Relaxed surfaces of Hf2AsB (P63/mmc)

Miller indices refer to the conventional cell with roughly a = 3.5 Å, c = 12.3 Å. A slab's termination, or an adsorbate's site, needn't be the most stable one. Unless it was free, the lattice is the bulk crystal's, which may come from another functional.

A (10-10) slab (8 As, 8 B and 16 Hf atoms), relaxed in r2SCAN:
32
Lattice="3.5312 0 0 0 12.4748 0 0 0 28.2519" pbc="T T F"
As 1.766 9.356 7.419
Hf 0 7.679 8.637
Hf 0 11.033 8.637
B 1.766 6.382 9.59
B 1.766 12.33 9.59
Hf 0 1.173 10.559
Hf 0 5.064 10.559
As 0 9.356 10.656
As 1.766 3.119 11.238
Hf 1.766 7.558 11.627
Hf 1.766 11.154 11.627
B 0 6.246 12.618
B 0 12.466 12.618
Hf 1.766 1.296 13.585
Hf 1.766 4.941 13.585
As 1.766 9.356 13.733
As 0 3.119 14.519
Hf 0 7.534 14.667
Hf 0 11.178 14.667
B 1.766 0.009 15.634
B 1.766 6.229 15.634
Hf 0 1.32 16.625
Hf 0 4.917 16.625
As 0 9.356 17.014
As 1.766 3.119 17.595
Hf 1.766 7.41 17.693
Hf 1.766 11.302 17.693
B 0 0.145 18.662
B 0 6.092 18.662
Hf 1.766 1.442 19.615
Hf 1.766 4.796 19.615
As 0 3.119 20.833

A (10-11) slab (8 As, 8 B and 16 Hf atoms), relaxed in r2SCAN with the first 13 atoms held:
32
Lattice="3.5312 0 0 1.7656 12.8442 0 0 0 27.934" pbc="T T F"
B 3.531 10.66 11.771
As 1.766 7.388 12.019
Hf 3.531 5.384 12.577
Hf 1.766 11.685 13.072
B 1.766 3.874 13.256
Hf 3.531 8.907 13.44
Hf 3.531 2.363 13.935
As 1.766 0.359 14.494
B 1.766 9.932 14.741
As 3.531 6.66 14.989
Hf 1.766 4.656 15.547
Hf 3.531 10.957 16.042
B 3.531 3.146 16.226
Hf 3.531 10.391 7.758
As 3.531 8.043 8.764
B 1.766 11.334 8.773
Hf 1.766 6.156 9.725
Hf 3.531 12.307 10.18
B 3.531 4.707 10.314
Hf 1.766 9.583 10.485
Hf 1.766 3.199 11.011
As 3.531 1.174 11.27
Hf 1.766 8.151 16.537
Hf 1.766 1.646 16.886
As 1.766 12.488 17.399
B 3.531 9.326 17.703
As 1.766 5.862 18.136
Hf 3.531 3.858 18.485
Hf 1.766 10.355 18.947
B 1.766 2.307 19.136
Hf 3.531 0.818 19.747
As 3.531 11.718 20.518

A (0001) slab (4 As, 4 B and 8 Hf atoms), relaxed in r2SCAN:
16
Lattice="3.5312 0 0 0 6.1163 0 0 0 27.4748" pbc="T T F"
As 1.766 0.916 7.537
Hf 0 1.958 9.308
Hf 1.766 5.207 9.415
B 1.766 3.084 10.557
B 0 0.007 10.651
Hf 1.766 1.041 11.938
Hf 0 4.084 11.895
As 0 2.052 13.748
As 1.766 5.11 13.726
Hf 0 4.099 15.536
Hf 1.766 1.026 15.579
B 1.766 3.065 16.824
B 0 0.026 16.918
Hf 0 2.148 18.059
Hf 1.766 5.016 18.167
As 0 3.975 19.937

A (20-21) slab (14 As, 14 B and 28 Hf atoms), relaxed in r2SCAN with the first 24 atoms held:
56
Lattice="3.5312 0 0 1.7656 25.1363 0 0 0 27.6799" pbc="T T F"
Hf 1.766 10.467 11.768
As 3.531 21.173 12.053
B 3.531 5.447 12.18
As 1.766 14.858 12.306
Hf 1.766 0.427 12.591
Hf 1.766 19.249 12.844
B 3.531 11.638 12.938
Hf 1.766 4.027 13.033
Hf 1.766 22.849 13.286
As 1.766 8.418 13.571
B 3.531 17.829 13.697
As 3.531 2.103 13.824
Hf 1.766 12.809 14.109
Hf 3.531 6.494 14.362
B 3.531 24.02 14.456
Hf 1.766 16.41 14.55
Hf 3.531 10.094 14.803
As 1.766 20.801 15.089
B 1.766 5.075 15.215
As 3.531 14.485 15.341
Hf 3.531 0.055 15.627
Hf 3.531 18.877 15.88
B 1.766 11.266 15.974
Hf 3.531 3.655 16.068
As 1.766 9.198 7.433
Hf 3.531 7.343 8.405
Hf 3.531 10.731 8.829
As 1.766 21.562 8.94
B 1.766 5.937 9.185
B 1.766 11.935 9.933
Hf 3.531 19.705 9.897
Hf 3.531 4.462 10.019
Hf 3.531 23.151 10.33
As 1.766 2.522 10.613
As 3.531 8.78 10.6
B 1.766 18.285 10.708
Hf 3.531 13.092 11.11
Hf 1.766 6.852 11.343
B 1.766 24.283 11.469
Hf 3.531 16.877 11.566
Hf 3.531 22.586 16.295
B 1.766 17.423 16.701
As 1.766 1.73 16.818
As 3.531 7.972 16.896
Hf 3.531 12.487 17.125
Hf 1.766 5.982 17.402
Hf 3.531 16.037 17.456
B 1.766 23.737 17.471
Hf 1.766 9.811 17.747
B 3.531 4.562 18.234
As 1.766 14.254 18.622
Hf 3.531 24.919 18.586
Hf 1.766 3.141 19.02
B 3.531 10.957 19.03
Hf 1.766 12.032 19.901
As 3.531 1.311 20.009
